Relaxed structures from a DFT study of the aqueous cleavage of the Si-N bond of Si(OPO(OH)2)(OH)2-NHSiH3 (a cluster model of nitride in phosphoric acid) by water (helped by H3PO4); 3 further explicit waters

They can include metastable forms and fragments. Learned potentials proposed many of the starting structures.

The reactants' complex (19 H, 1 N, 14 O, 2 P and 2 Si atoms, singlet), relaxed in B3LYP-D4 in a continuum of water:
38
pbc="F F F"
O -0.675 -3.355 -2.526
P -0.67 -1.921 -2.173
O -0.071 -1.011 -3.281
O -2.115 -1.409 -1.813
O 0.203 -1.593 -0.897
Si 0.535 -1.791 0.691
O 1.338 -3.155 0.938
O -0.722 -1.621 1.665
N 1.671 -0.409 0.952
Si 3.353 -0.501 0.219
O -2.027 0.671 1.754
O 0.584 1.798 -0.118
P -0.418 1.902 -1.247
O -0.89 3.401 -1.422
O -1.734 1.067 -0.842
O 0.009 1.413 -2.603
O -1.534 4.629 0.805
O 1.033 -4.911 -0.985
O -0.309 2.663 2.276
H -0.02 0.001 -3.029
H -2.117 -0.466 -1.483
H 1.263 -3.886 0.244
H -1.245 -0.769 1.73
H 1.203 0.466 0.534
H 3.155 -0.967 -1.165
H 3.89 0.869 0.289
H 4.119 -1.454 1.041
H 1.749 -0.202 1.96
H -2.907 0.72 2.159
H 0.175 2.381 1.458
H -1.152 3.878 -0.568
H -1.894 0.968 0.146
H -2.491 4.61 0.96
H -1.147 4.026 1.484
H 0.403 -4.459 -1.596
H 0.576 -5.716 -0.696
H -1.475 1.391 2.159
H 0.351 2.746 2.981

The products' complex (19 H, 1 N, 14 O, 2 P and 2 Si atoms, singlet), relaxed in B3LYP-D4 in a continuum of water:
38
pbc="F F F"
O 0.747 0.475 -1.64
P -0.429 -0.419 -2.165
O 0.189 -1.375 -3.232
O -1.568 0.362 -2.713
O -0.901 -1.306 -0.96
Si -0.502 -2.276 0.331
O -1.775 -2.389 1.304
O 0.753 -1.581 1.119
N 0.397 0.908 2.406
Si 1.849 1.966 2.072
O 2.811 -1.126 -0.562
O -1.896 1.971 1.296
P -1.534 2.676 0.015
O -1.869 4.219 0.268
O -0.099 2.508 -0.427
O -2.526 2.284 -1.163
O -3.338 -0.293 1.525
O -0.133 -3.758 -0.229
O 1.802 -3.114 -2.143
H 0.843 -2.073 -2.891
H 0.516 -0.048 1.997
H -2.382 -1.591 1.402
H 1.599 -1.444 0.616
H 0.228 0.784 3.412
H 2.812 1.63 3.141
H 2.364 1.598 0.747
H 1.392 3.363 2.173
H 3.691 -0.814 -0.301
H 2.36 -0.37 -0.991
H -0.496 1.301 1.998
H -1.659 4.803 -0.48
H 0.431 1.32 -1.116
H -2.192 1.559 -1.772
H -2.828 0.55 1.397
H 2.347 -3.687 -2.704
H -4.002 -0.297 0.818
H 2.419 -2.529 -1.642
H 0.582 -3.784 -0.905

An intermediate (19 H, 1 N, 14 O, 2 P and 2 Si atoms, singlet), relaxed in B3LYP-D4 in a continuum of water:
38
pbc="F F F"
O -0.427 -3.882 -0.69
P -0.352 -2.47 -1.118
O 0.09 -2.313 -2.61
O -1.736 -1.744 -0.925
O 0.692 -1.615 -0.309
Si 0.971 -0.989 1.223
O -0.332 -0.286 2.014
O 2.409 -1.31 1.992
N 0.441 -2.78 2.012
Si 1.597 -4.148 1.732
O -1.626 1.633 0.82
O 0.783 1.711 -1.638
P -0.444 1.184 -2.485
O -0.87 2.445 -3.331
O -1.565 0.775 -1.522
O -0.052 0.092 -3.443
O -1.415 4.522 -1.839
O 1.462 0.517 0.538
O -0.285 3.867 0.648
H 0.051 -1.348 -2.975
H -1.729 -0.757 -1.166
H -0.915 -0.812 2.58
H 3.118 -0.674 1.815
H 0.354 -2.644 3.027
H 0.812 -5.398 1.67
H 2.351 -3.924 0.489
H 2.492 -4.176 2.906
H -0.497 -3.054 1.699
H -1.09 2.489 0.836
H 0.669 3.713 0.545
H -1.104 3.257 -2.771
H -1.623 1.302 -0.18
H -2.37 4.623 -1.697
H -1.04 4.344 -0.947
H 1.652 1.222 1.175
H 1.014 1.19 -0.795
H -1.119 0.931 1.343
H -0.369 4.505 1.375

An intermediate (19 H, 1 N, 14 O, 2 P and 2 Si atoms, singlet), relaxed in B3LYP-D4 in a continuum of water:
38
pbc="F F F"
O -0.433 -3.809 -0.69
P -0.449 -2.422 -1.19
O 0.071 -2.284 -2.653
O -1.904 -1.814 -1.11
O 0.459 -1.435 -0.358
Si 0.626 -0.793 1.174
O -0.686 -0.003 1.807
O 2.037 -0.975 2.011
N 0.106 -2.505 2.005
Si 1.325 -3.856 1.889
O -2.109 1.938 0.406
O 0.484 1.779 -1.803
P -0.578 1.215 -2.713
O -1.066 2.457 -3.596
O -1.842 0.761 -1.849
O -0.212 0.057 -3.598
O -0.188 3.87 -0.17
O 1.218 0.74 0.423
O 1.372 2.894 1.813
H -0.02 -1.338 -3.063
H -1.969 -0.859 -1.398
H -1.306 -0.477 2.381
H 2.746 -0.34 1.828
H -0.057 -2.321 3.004
H 0.574 -5.126 1.84
H 2.165 -3.662 0.698
H 2.119 -3.779 3.13
H -0.802 -2.828 1.65
H -1.539 2.735 0.322
H 2.263 3.277 1.839
H -1.716 2.231 -4.284
H -1.978 1.275 -0.963
H -0.286 4.744 -0.575
H 0.098 3.253 -0.887
H 1.328 1.564 1.019
H 0.888 1.071 -0.485
H -1.601 1.317 0.976
H 0.863 3.449 1.17
